Relaxed surfaces of NbAlTiO6 (Cmmm)

Miller indices refer to the conventional cell with roughly a = 6.5 Å, b = 6.5 Å, c = 8.9 Å. A slab's termination, or an adsorbate's site, needn't be the most stable one. Unless it was free, the lattice is the bulk crystal's, which may come from another functional.

A (100) slab (6 Al, 6 Nb, 36 O and 6 Ti atoms), relaxed in RPBE with the first 33 atoms held:
54
Lattice="6.5615 0 0 0 8.9595 0 0 0 24.0392" pbc="T T F"
O 0 0 6.212
O 0 2.969 6.188
O 0 5.99 6.188
Ti 0 1.505 7.286
O 2.077 1.533 7.277
O 4.484 1.533 7.277
O 2.079 4.48 7.332
O 4.483 4.48 7.332
O 2.077 7.426 7.277
O 4.484 7.426 7.277
Ti 0 7.455 7.286
Nb 0 4.48 7.401
Nb 3.281 0 7.585
Al 3.281 3.055 7.573
Al 3.281 5.904 7.573
O 0 0 8.769
O 0 2.989 8.787
O 0 5.97 8.787
O 3.281 0 9.485
O 3.281 2.966 9.459
O 3.281 5.993 9.459
Nb 0 0 10.77
O 1.274 1.53 10.77
Ti 3.281 1.528 10.77
O 5.288 1.53 10.77
Al 0 3.041 10.77
O 1.26 4.48 10.77
Nb 3.281 4.48 10.77
O 5.302 4.48 10.77
Al 0 5.918 10.77
O 1.274 7.43 10.77
Ti 3.281 7.431 10.77
O 5.288 7.43 10.77
O 3.281 0 12.069
O 3.281 2.945 12.074
O 3.281 6.015 12.074
O 0 0 12.772
O 0 2.988 12.75
O 0 5.971 12.75
Nb 3.281 0 13.963
Al 3.281 3.053 13.964
Al 3.281 5.906 13.964
Nb 0 4.48 14.135
O 2.08 4.48 14.196
O 4.481 4.48 14.196
Ti 0 1.505 14.254
O 2.077 1.535 14.267
O 4.485 1.535 14.267
O 2.077 7.424 14.267
O 4.485 7.424 14.267
Ti 0 7.455 14.254
O 0 0 15.328
O 0 2.972 15.35
O 0 5.988 15.35

A (100) slab with H added as an adsorbate (6 Al, 1 H, 6 Nb, 36 O and 6 Ti atoms), relaxed in RPBE with the first 33 atoms held:
55
Lattice="6.5615 0 0 0 8.9595 0 0 0 24.0392" pbc="T T F"
O 0 0 6.212
O 0 2.969 6.188
O 0 5.99 6.188
Ti 0 1.505 7.286
O 2.077 1.533 7.277
O 4.484 1.533 7.277
O 2.079 4.48 7.332
O 4.483 4.48 7.332
O 2.077 7.426 7.277
O 4.484 7.426 7.277
Ti 0 7.455 7.286
Nb 0 4.48 7.401
Nb 3.281 0 7.585
Al 3.281 3.055 7.573
Al 3.281 5.904 7.573
O 0 0 8.769
O 0 2.989 8.787
O 0 5.97 8.787
O 3.281 0 9.485
O 3.281 2.966 9.459
O 3.281 5.993 9.459
Nb 0 0 10.77
O 1.274 1.53 10.77
Ti 3.281 1.528 10.77
O 5.288 1.53 10.77
Al 0 3.041 10.77
O 1.26 4.48 10.77
Nb 3.281 4.48 10.77
O 5.302 4.48 10.77
Al 0 5.918 10.77
O 1.274 7.43 10.77
Ti 3.281 7.431 10.77
O 5.288 7.43 10.77
O 3.243 0 12.149
O 3.287 2.95 12.136
O 3.287 6.009 12.136
O 0.08 0 12.914
O 6.543 2.947 12.853
O 6.543 6.012 12.853
Nb 3.083 0 13.99
Al 3.315 3.056 13.956
Al 3.315 5.902 13.955
Ti 6.431 1.578 14.136
Ti 6.431 7.381 14.135
O 4.505 1.506 14.304
O 2.09 1.592 14.334
O 2.08 4.48 14.257
O 4.511 4.48 14.277
O 2.09 7.367 14.334
O 4.505 7.453 14.304
Nb 0.048 4.48 14.366
O 6.559 2.945 15.449
O 6.559 6.015 15.448
O 0.077 0 15.462
H 6.405 0 16.4

A (100) slab (6 Al, 6 Nb, 36 O and 6 Ti atoms), relaxed in RPBE with the first 33 atoms held:
54
Lattice="6.5615 0 0 0 8.9595 0 0 0 24.0392" pbc="T T F"
O 0 0 6.212
O 0 2.969 6.188
O 0 5.99 6.188
Ti 0 1.505 7.286
O 2.077 1.533 7.277
O 4.484 1.533 7.277
O 2.079 4.48 7.332
O 4.483 4.48 7.332
O 2.077 7.426 7.277
O 4.484 7.426 7.277
Ti 0 7.455 7.286
Nb 0 4.48 7.401
Nb 3.281 0 7.585
Al 3.281 3.055 7.573
Al 3.281 5.904 7.573
O 0 0 8.769
O 0 2.989 8.787
O 0 5.97 8.787
O 3.281 0 9.485
O 3.281 2.966 9.459
O 3.281 5.993 9.459
Nb 0 0 10.77
O 1.274 1.53 10.77
Ti 3.281 1.528 10.77
O 5.288 1.53 10.77
Al 0 3.041 10.77
O 1.26 4.48 10.77
Nb 3.281 4.48 10.77
O 5.302 4.48 10.77
Al 0 5.918 10.77
O 1.274 7.43 10.77
Ti 3.281 7.431 10.77
O 5.288 7.43 10.77
O 3.234 0 12.077
O 3.289 2.945 12.071
O 3.289 6.014 12.071
O 6.557 2.988 12.75
O 6.557 5.972 12.75
O 0.054 0 12.772
Nb 3.081 0 13.967
Al 3.329 3.056 13.96
Al 3.329 5.902 13.959
Nb 0.055 4.48 14.137
Ti 6.448 1.506 14.248
O 2.107 4.48 14.188
O 4.509 4.48 14.197
Ti 6.448 7.454 14.248
O 4.48 1.5 14.254
O 2.093 1.594 14.273
O 2.092 7.365 14.273
O 4.48 7.459 14.254
O 0.05 0 15.316
O 6.556 2.97 15.347
O 6.556 5.989 15.347
